Relaxed structures: Pd2Sb with Sn on 1 of 8 Sb sites

The cell and atoms relaxed within their starting symmetry. The learned potential PET-MAD chose the sites of any additives.

The crystal (Pd16Sb7Sn), relaxed in r2SCAN:
24
Lattice="6.8477 0.0011 0.0005 3.425 6.9883 -0.0025 1.7126 -0.0032 8.7918" pbc="T T T"
Pd 3.405 3.513 0.673
Pd 6.869 3.521 0.667
Sn 1.709 1.371 1.007
Sb 5.14 1.386 1.011
Pd 5.128 5.761 1.523
Pd 8.569 5.784 1.521
Pd 5.146 3.158 2.995
Pd 8.552 3.172 2.998
Pd 3.418 0.749 3.082
Pd 6.855 0.735 3.09
Sb 3.428 5.079 3.602
Sb 6.845 5.098 3.589
Sb 5.141 1.589 5.195
Sb 8.555 1.591 5.174
Pd 5.147 4.239 5.705
Pd 8.549 4.242 5.709
Pd 6.846 6.661 5.797
Pd 10.277 6.652 5.804
Pd 3.42 2.281 7.251
Pd 6.852 2.281 7.272
Sb 6.849 4.877 7.786
Sb 10.274 4.862 7.786
Pd 1.723 0.02 8.12
Pd 5.126 0.021 8.123
